Relaxed structures: amorphous Sb60Si9S24Te7

A learned potential made each cell by melting and quenching, and DFT then relaxed it at 0 K.

A cell of the glass, with its volume free (24 S, 60 Sb, 9 Si and 7 Te atoms), relaxed in r2SCAN+rVV10:
100
Lattice="14.3835 0 0 0 14.3835 0 0 0 14.3835" pbc="T T T"
Te 6.8 11.796 0.008
S 3.41 3.287 0.207
Te 0.699 8.562 0.303
Sb 9.979 6.774 0.578
Sb 0.785 12.907 0.694
Si 8.388 1.346 0.756
Sb 3.98 11.637 0.84
S 9.015 3.419 0.859
S 6.041 5.215 1.108
Sb 0.598 5.476 1.403
Sb 12.556 11.922 1.36
S 9.696 0.075 1.74
S 6.457 1.61 1.667
Si 4.072 4.562 1.734
Si 7.179 3.6 1.935
Sb 7.774 8.19 1.887
Sb 12.367 1.641 1.957
S 2.884 6.269 2.114
Sb 9.346 10.615 2.107
Te 0.666 2.673 2.388
Sb 13.217 9.309 2.514
S 4.109 13.194 2.719
S 4.68 9.847 2.772
Sb 11.162 5.179 2.9
S 4.189 3.333 3.483
Sb 13.163 13.722 3.554
Si 4.906 11.588 3.871
S 7.573 4.049 3.981
Sb 13.68 6.288 3.996
Sb 1.082 10.285 4.054
S 5.161 6.561 4.245
Sb 8.943 0.852 4.451
Sb 9.647 7.108 4.475
S 6.922 12.104 4.467
Sb 10.684 9.836 4.597
Si 5.562 4.505 4.654
Sb 11.052 2.875 4.797
Sb 14.288 3.689 5.27
Sb 10.949 13.316 5.331
Sb 1.566 7.735 5.38
Sb 6.703 7.713 5.744
S 5.297 0.597 5.943
S 4.05 11.665 5.865
Sb 13.471 10.95 6.006
Si 5.782 12.903 6.092
Sb 0.661 0.681 6.189
S 5.398 3.928 6.627
Sb 11.377 6.604 6.725
S 8.562 1.495 7.031
Sb 2.096 4.636 6.958
Sb 12.283 0.825 7.121
Sb 9.868 4.231 7.169
Sb 8.798 10.047 7.222
Sb 14.036 8.448 7.427
Te 4.266 8.306 7.49
Si 6.698 0.7 7.566
Sb 7.264 5.685 7.739
S 6.861 12.934 7.91
Sb 0.802 12.722 7.986
Sb 13.822 4.876 8.147
Sb 1.987 2.062 8.394
Sb 9.424 7.607 8.643
Te 11.008 11.141 8.83
Sb 3.94 5.922 9.164
Sb 6.26 9.503 9.215
Sb 3.377 13.505 9.226
S 5.935 1.516 9.388
Sb 1.41 9.645 9.36
Sb 13.038 13.798 9.59
Sb 13.825 2.383 9.842
Sb 7.47 3.401 9.825
Sb 10.575 2.924 10.013
S 9.14 14.267 10.068
Sb 4.208 10.982 10.531
Sb 1.61 7.032 10.629
Si 9.59 12.246 10.597
S 7.882 11.086 10.919
Sb 11.372 5.518 11
S 3.611 3.708 11.135
Sb 13.698 10.647 11.153
Sb 5.807 6.822 11.268
Sb 1.923 14.133 11.607
Sb 5.991 12.892 11.788
Si 9.664 0.223 12.119
Sb 9.242 8.796 12.144
Sb 5.874 4.029 12.197
S 10.969 1.805 12.399
Sb 8.917 5.905 12.42
Sb 13.355 8.104 12.542
S 10.463 12.643 12.531
Sb 1.55 11.465 12.698
Sb 0.168 2.56 12.752
Sb 3.454 7.6 12.816
Sb 2.276 4.846 12.951
S 7.85 0.757 13.136
Te 12.646 4.595 13.455
Te 4.03 14.292 13.511
Sb 6.751 8.995 13.656
Sb 13.131 0.222 13.86
Sb 11.129 9.354 14.345

A cell of the glass, with its volume free (24 S, 60 Sb, 9 Si and 7 Te atoms), relaxed in r2SCAN+rVV10:
100
Lattice="14.5216 0 0 0 14.5216 0 0 0 14.5216" pbc="T T T"
Sb 4.516 0.066 0.114
S 6.705 6.15 0.129
Si 8.144 7.742 0.102
Sb 0.317 2.043 0.192
Sb 4.539 11.635 0.224
Te 8.848 11.697 0.323
Sb 14.5 13.38 0.693
S 12.754 7.95 1.22
S 8.132 0.933 1.432
S 5.459 3.128 1.431
Sb 1.995 10.978 1.408
S 11.456 4.545 1.666
Sb 11.962 14.479 1.946
S 2.956 5.256 2.161
S 2.332 1.683 2.258
Sb 6.907 13.339 2.278
Te 8.38 8.833 2.365
Sb 10.781 11.876 2.415
Si 12.518 6.239 2.477
Sb 13.283 3.123 2.624
Si 3.643 3.25 2.576
Si 6.766 1.968 2.668
Sb 4.576 8.707 2.873
S 14.294 5.34 3.182
Sb 1.823 8.353 3.743
S 5.753 0.531 3.844
S 7.774 3.478 3.752
Sb 9.227 6.45 3.762
Sb 2.742 12.307 3.88
S 5.521 6.708 4.086
S 11.535 7.271 4.085
Sb 13.846 13.871 4.111
Si 3.697 5.591 4.156
Sb 13.386 10.984 4.202
Sb 5.412 11.218 4.159
Sb 9.043 13.225 4.252
Sb 9.607 1.997 4.508
S 4.116 3.559 4.671
S 2.331 6.534 5.465
Sb 8.956 10.702 5.61
Sb 1.352 10.461 5.68
Sb 2.231 0.502 5.797
Te 10.9 4.128 5.967
Sb 11.903 14.5 6.152
Sb 0.055 2.439 6.276
Sb 8.328 7.556 6.327
Sb 11.6 11.626 6.412
S 8.397 1.51 6.65
Sb 5.422 12.58 6.712
Sb 6.623 5.189 6.856
Sb 5.307 8.746 7.305
Sb 12.882 8.425 7.47
Sb 4.259 1.608 7.637
Si 9.341 3.106 7.665
Sb 2.255 3.727 7.697
Sb 1.184 13.213 7.811
Sb 10.573 6.763 8.012
Sb 7.895 11.805 8.039
Sb 3.56 10.958 8.162
Sb 13.624 0.627 8.361
Sb 4.455 6.304 8.545
S 8.012 4.374 8.743
Sb 13.218 4.613 9.088
Sb 12.727 10.798 9.068
S 10.61 2.485 9.272
Sb 0.152 7.107 9.332
S 7.343 0.632 9.607
Sb 6.736 9.621 9.585
Sb 2.993 0.069 9.708
S 10.564 13.881 9.937
Sb 0.887 3.021 10.115
Sb 9.302 8.247 10.099
Si 9.347 1.054 10.239
Sb 4.92 12.486 10.305
Te 0.737 10.382 10.494
Te 6.054 6.178 10.982
S 5.393 2.71 11.099
Sb 3.222 9.051 11.299
Sb 11.051 10.158 11.362
Sb 9.172 12.39 11.368
Si 6.831 1.247 11.614
Sb 2.113 5.196 11.551
Sb 13.004 7.615 11.633
Sb 12.133 4.843 11.78
Sb 9.284 5.872 11.785
S 8.844 1.816 12.191
Sb 14.357 13.44 12.192
Sb 3.036 11.715 12.311
Te 12.904 1.381 12.549
Sb 2.491 1.068 12.764
S 6.239 14.12 12.816
Sb 3.988 3.539 13.016
Si 5.778 7.406 13.182
S 7.111 9.092 13.286
Sb 0.104 4.908 13.588
Sb 10.65 13.536 13.594
Sb 12.762 11.521 13.671
S 10.007 7.096 13.853
Te 3.445 7.867 13.917
Sb 0.064 7.792 14.104

A cell of the glass, with its volume free (24 S, 60 Sb, 9 Si and 7 Te atoms), relaxed in r2SCAN+rVV10:
100
Lattice="14.487 0 0 0 14.487 0 0 0 14.487" pbc="T T T"
Sb 7.09 8.827 0.121
Sb 6.429 1.919 0.241
Sb 8.032 4.321 0.387
S 11.324 9.057 0.767
Sb 10.639 6.659 0.968
Sb 2.653 8.791 1.073
S 13.988 4.658 1.286
Te 4.747 10.605 1.737
Si 12.928 2.873 1.751
Sb 1.42 13.799 1.751
Sb 11.293 13.843 1.769
Sb 2.83 4.008 2.123
Sb 4.266 14.067 2.139
S 11.057 3.585 2.433
Sb 4.302 6.51 2.359
Sb 13.218 10.829 2.642
Sb 7.591 12.872 2.55
Sb 5.105 2.32 2.787
Sb 9.095 0.841 2.916
Sb 8.552 7.432 2.875
Sb 7.114 4.887 3.017
Sb 12.488 5.759 3.053
S 14.173 1.937 3.275
Te 14.304 8.287 3.387
Sb 9.03 10.52 3.483
Sb 0.581 12.359 4.174
Sb 12.879 14.45 4.198
Sb 5.494 12.949 4.571
Sb 5.589 8.496 4.653
Sb 11.32 11.566 4.805
Sb 2.284 4.45 4.975
Sb 3.198 10.068 4.974
Sb 10.912 2.113 5.203
Sb 10.084 6.591 5.186
Sb 2.531 1.584 5.378
Sb 13.55 3.925 5.529
Te 8.679 4.054 5.46
Sb 6.857 0.746 5.648
Sb 5.14 4.28 5.711
Sb 7.545 10.306 5.94
Sb 1.161 8.367 6.027
Te 11.724 9.391 6.48
Sb 6.089 6.812 6.933
S 12.868 5.946 6.958
Sb 14.376 10.859 6.971
Sb 0.337 1.749 7.231
Te 2.436 12.764 7.156
Sb 4.681 1.914 7.304
Sb 8.774 8.045 7.272
Sb 8.502 13.511 7.393
Sb 4.641 11.033 7.7
Sb 12.686 13.823 7.712
Sb 10.421 1.164 7.898
S 1.409 5.263 8.478
S 7.369 3.46 8.849
Si 13.854 5.442 8.752
Sb 2.937 8.882 8.75
Sb 11.183 11.725 9.072
Sb 2.088 2.832 9.235
S 12.918 3.598 9.48
Sb 6.594 14.231 9.556
Sb 2.24 14.257 9.588
S 10.116 5.707 9.69
Sb 5.29 7.478 9.681
S 4.261 5.193 9.848
S 5.214 12.255 9.881
S 13.439 7.038 10.128
Si 8.7 4.26 10.319
Sb 13.991 14.127 10.289
Si 5.907 3.984 10.358
Sb 13.763 11.285 10.426
S 8.499 10.536 10.594
Si 11.392 4.359 10.762
S 10.557 13.417 10.846
S 5.175 2.19 11.189
Te 1.945 9.726 11.245
S 9.976 2.837 11.265
S 7.234 5.105 11.61
Sb 0.457 2.676 11.727
S 11.455 9 11.653
Si 8.946 12.36 11.683
S 7.423 13.793 11.94
Si 13.835 6.158 12.055
S 1.154 5.072 12.218
Si 9.516 9.641 12.273
Sb 5.592 9.823 12.337
Sb 3.003 13.327 12.52
S 12.12 5.002 12.644
S 8.722 7.832 12.946
Sb 3.5 7.987 12.906
Sb 4.31 3.242 13.308
Sb 13.263 11.707 13.378
Si 12.543 9.195 13.502
S 14.094 7.688 13.554
S 9.435 11.374 13.55
Sb 2.191 1.426 13.766
Sb 5.423 12.226 13.951
Sb 1.5 11.605 14.335
Sb 5.822 6.226 14.431
Te 12.55 1.124 14.456

A cell of the glass, with its volume free (24 S, 60 Sb, 9 Si and 7 Te atoms), relaxed in r2SCAN+rVV10:
100
Lattice="14.5364 0 0 0 14.5364 0 0 0 14.5364" pbc="T T T"
S 12.503 14.319 0.171
Sb 6.583 7.916 0.409
S 8.842 0.788 0.502
Sb 2.354 7.681 0.488
Sb 3.904 11.378 0.542
Sb 1.729 1.601 0.753
Sb 12.578 7.196 0.853
Sb 6.19 2.682 0.989
Te 14.195 11.129 1.061
Sb 3.541 3.96 1.157
Sb 8.838 5.867 1.31
Sb 11.159 1.466 1.451
Sb 0.471 5.785 1.531
S 9.944 12.168 1.459
Sb 4.579 6.784 2.147
Sb 6.261 10.855 2.11
Sb 2.09 9.918 2.294
Sb 4.719 0.205 2.537
Sb 11.17 4.87 2.626
Sb 14.048 2.197 2.706
Sb 2.253 13.22 3.053
Sb 7.149 4.316 3.22
Sb 10.047 14.037 3.197
Te 4.816 9.071 3.925
Te 9.428 2.796 3.951
Sb 6.317 12.961 4.112
S 12.341 13.79 4.206
Sb 1.578 1.148 4.304
Sb 0.445 6.59 4.305
S 8.621 7.594 4.384
Sb 12.597 8.285 4.399
Sb 5.271 2.063 4.753
Sb 13.595 4.137 4.843
Sb 3.295 4.169 4.877
Sb 10.673 6.25 5.078
Sb 3.783 11.964 5.152
S 14.211 11.462 5.338
S 10.385 11.15 5.471
Si 12.242 12.266 5.649
Si 7.752 7.706 6.326
Sb 4.187 6.524 6.48
S 1.892 9.178 6.64
S 8.925 14.053 6.623
S 6.808 9.598 6.72
Sb 1.201 3.502 6.765
S 6.584 5.971 6.849
Sb 0.588 0.715 6.899
S 12.853 8.677 6.878
Si 14.465 10.015 6.904
Sb 5.407 0.51 7.223
S 8.159 2.784 7.238
Te 11.851 2.091 7.278
Si 10.01 12.285 7.25
Sb 2.967 13.587 7.462
Si 9.547 1.223 7.725
S 12.027 12.777 7.737
S 9.317 7.91 7.798
Si 8.058 9.516 8.481
Sb 4.18 2.649 8.648
Si 2.069 9.721 8.735
Sb 13.48 5.641 8.752
S 0.203 10.792 8.876
Te 4.329 10.886 8.92
S 8.946 11.453 8.889
Si 8.405 3.119 9.353
Sb 3.572 6.189 9.363
Sb 11.924 3.403 9.789
Sb 1.284 4.372 9.825
S 9.753 4.716 9.754
S 9.293 1.185 9.853
S 1.975 8.046 10.024
S 6.189 13.989 10.197
Sb 2.96 0.506 10.327
S 7.134 8.962 10.267
Sb 11.032 8.891 10.467
Sb 6.174 3.452 10.571
Sb 0.207 1.303 10.693
Sb 13.219 7.207 11.151
Sb 4.613 12.368 11.347
Sb 13.453 13.223 11.294
Sb 6.594 0.983 12.077
Te 1.71 10.773 12.059
Sb 7.005 10.871 12.203
Sb 9.537 7.325 12.383
S 9.67 13.074 12.52
Sb 11.449 0.318 12.58
Sb 0.997 5.101 12.66
Sb 6.641 6.13 12.652
Sb 11.801 10.573 12.686
Sb 3.836 1.53 12.865
Sb 3.822 4.474 12.898
Sb 11.775 5.55 13.109
Sb 4.735 9.302 13.198
Sb 14.386 2.548 13.311
Sb 0.75 12.951 13.509
Sb 14.142 9.045 13.585
Sb 8.19 3.991 13.769
Te 9.738 9.374 14.301
S 6.835 12.731 14.31
Si 8.875 13.271 14.504

A cell of the glass, with its volume free (24 S, 60 Sb, 9 Si and 7 Te atoms), relaxed in r2SCAN+rVV10:
100
Lattice="14.6309 0 0 0 14.6309 0 0 0 14.6309" pbc="T T T"
Sb 9.979 0.61 0.022
Sb 6.529 12.856 0.025
Sb 7.881 10.33 0.098
Sb 3.082 4.331 0.308
Sb 11.398 8.214 0.483
Te 8.435 3.032 0.629
Sb 5.636 5.591 0.749
Sb 1.34 6.525 1.226
Sb 10.482 10.849 1.243
Sb 9.004 6.817 1.374
Sb 5.078 8.327 1.47
Sb 14.201 10.456 1.634
Sb 6.2 2.021 2.035
Sb 3.727 11.548 1.996
Sb 12.292 1.637 2.317
Sb 9.105 13.731 2.406
Sb 14.199 4.795 2.7
Sb 13.082 8.121 2.827
Sb 0.567 1.969 2.877
Sb 7.502 8.644 3.089
Sb 3.194 14.133 3.238
Sb 9.964 3.034 3.372
Sb 5.994 4.57 3.41
Sb 10.74 5.768 3.428
Sb 1.752 10.239 3.563
Sb 13.806 12.567 3.621
Sb 3.292 7.762 3.729
Sb 3.296 3.573 3.874
Sb 7.027 11.593 3.89
Sb 11.467 14.24 4.107
Sb 7.757 0.999 4.24
Sb 10.868 9.568 4.633
Sb 1.413 5.629 4.699
Sb 5.496 13.88 4.953
Sb 4.722 10.157 5.077
Si 12.899 10.99 5.502
Sb 1.767 13.376 5.617
Sb 0.508 1.365 5.694
Sb 9.031 6.115 5.709
Sb 6.474 7.737 5.696
Sb 8.979 11.589 5.941
Sb 12.79 3.436 6.149
Sb 13.131 6.343 6.203
Sb 10.157 2.352 6.511
S 14.408 9.749 6.456
Sb 3.12 2.547 6.568
Te 6.458 3.005 6.841
Sb 10.822 7.887 7.043
S 12.408 12.163 7.282
Sb 3.974 14.294 7.374
Te 3.597 7.103 7.545
Te 3.776 11.134 7.511
Sb 7.956 9.466 7.559
Sb 8.77 4.289 8.084
Si 13.668 10.728 8.207
S 14.403 6.27 8.335
Te 7.98 13.74 8.386
S 13.525 2.872 8.46
Sb 2.627 4.755 8.628
Sb 10.375 0.558 8.914
Sb 6.354 1.355 9.209
Si 13.287 4.765 9.338
Sb 5.929 10.57 9.305
S 7.122 6.807 9.483
S 0.534 11.472 9.537
S 11.251 5.387 9.553
S 12.696 9.393 9.557
S 4.788 4.263 9.827
Sb 4.968 7.892 10.186
Sb 8.791 2.356 10.449
Si 14.472 9.781 10.674
S 1.286 8.23 10.839
S 2.385 1.981 11.003
S 14.305 4.593 11.221
S 9.603 8.691 11.247
S 4.364 13.677 11.176
Si 7.979 7.287 11.396
Si 3.833 3.5 11.547
Sb 10.036 12.747 11.564
S 13.471 1.008 11.913
Sb 8.16 10.614 11.886
Sb 11.23 5.898 12.03
Si 3.677 0.773 12.192
S 8.81 5.532 12.276
Si 13.375 3.079 12.41
S 6.383 7.999 12.532
S 5.197 2.24 12.644
S 3.077 5.163 12.597
S 13.998 10.05 12.714
Sb 4.701 11.7 12.679
Sb 8.005 14.464 12.677
S 11.331 3.529 12.757
Si 0.844 8.477 12.945
S 14.57 6.761 13.769
Te 11.651 12.553 13.918
S 2.511 9.081 14.061
S 14.537 3.172 14.2
Sb 2.211 11.769 14.151
Sb 14.314 0.719 14.268
Te 2.598 0.228 14.408

A cell of the glass, with its volume free (24 S, 60 Sb, 9 Si and 7 Te atoms), relaxed in r2SCAN+rVV10:
100
Lattice="14.5313 0 0 0 14.5313 0 0 0 14.5313" pbc="T T T"
Sb 7.593 11.79 0.106
Te 12.413 12.616 0.055
S 10.834 3.602 0.348
Sb 11.217 10.143 0.649
Te 6.632 3.598 0.947
S 2.31 6.053 0.923
Sb 8.196 7.751 0.95
Si 0.62 4.856 1.004
S 13.305 5.982 0.997
Sb 3.885 13.569 1.304
S 9.681 0.468 1.413
Si 11.443 13.984 1.962
Sb 1.809 8.982 2.205
Sb 5.694 7.057 2.286
Sb 1.042 11.83 2.296
Sb 8.15 10.236 2.431
Te 2.327 1.098 2.542
Sb 6.393 14.027 2.63
Sb 5.243 9.888 2.769
S 12.972 0.623 2.912
S 0.224 3.818 2.905
Si 13.139 5.166 2.958
Sb 13.766 9.842 3.21
Sb 5.455 2.299 3.29
S 11.117 4.649 3.492
S 10.872 12.804 3.646
S 10.437 8.101 3.674
Sb 3.651 4.882 4.061
Te 7.807 3.261 4.504
Si 11.35 6.425 4.64
S 13.475 6.501 4.59
Si 11.884 14.423 4.616
Sb 2.572 12.214 4.667
Sb 2.085 7.454 4.942
Sb 5.468 12.469 4.94
Sb 5.947 6.231 5.072
Sb 2.026 0.462 5.274
S 10.721 1.482 5.426
Si 10.037 8.621 5.708
S 8.454 12.796 5.939
Sb 14.491 9.246 6.012
Sb 4.783 0.511 6.132
Sb 4.35 8.628 6.206
S 8.064 9.247 6.177
S 11.107 10.353 6.337
S 12.945 13.866 6.38
Sb 2.69 3.615 6.471
S 10.584 6.75 6.585
Si 9.131 11.031 6.836
Si 11.946 1.118 7.135
Sb 2.062 10.796 7.058
Sb 7.375 2.412 7.166
S 13.377 2.664 7.45
Sb 1.345 6.042 7.468
Sb 5.096 4.066 7.889
S 8.875 4.182 8.073
Sb 5.229 11.608 8.242
Sb 7.634 13.347 8.442
Sb 3.827 7.044 8.624
Sb 7.364 6.055 8.699
Sb 4.027 14.15 8.82
S 9.041 11.356 8.925
Sb 1.138 13.945 9.002
Te 10.374 0.887 9.105
S 12.184 5.784 9.446
Sb 14.521 8.313 9.706
Sb 12.895 3.41 9.77
S 9.277 7.327 9.798
Sb 1.082 4.338 9.972
Sb 4.313 2.501 10.147
Sb 2.702 9.147 10.257
Sb 12.08 13.629 10.547
Si 10.555 5.97 10.798
Sb 7.104 2.461 10.942
Sb 1.386 1.541 11.009
Te 6.642 9.014 11.041
Sb 13.212 10.597 11.036
Sb 4.936 11.224 11.137
Sb 1.235 12.04 11.306
S 9.891 4.037 11.375
Te 7.172 13.377 11.427
Sb 6.666 5.302 11.496
Sb 3.857 4.83 11.835
Sb 0.041 6.346 11.892
Sb 13.336 1.026 12.39
Sb 9.938 13.087 12.532
S 10.925 6.837 12.738
Sb 2.526 7.608 12.729
Sb 9.395 10.274 12.873
Sb 3.64 0.532 13.248
Sb 13.294 8.98 13.398
Sb 0.893 13.863 13.534
Sb 6.987 1.404 13.642
Sb 9.355 5.108 13.649
Sb 5.931 7.904 13.621
Sb 10.058 1.557 13.744
S 0.811 3.38 14.012
Sb 1.33 10.051 14.064
Sb 3.355 3.326 14.338
Sb 4.969 10.524 14.441
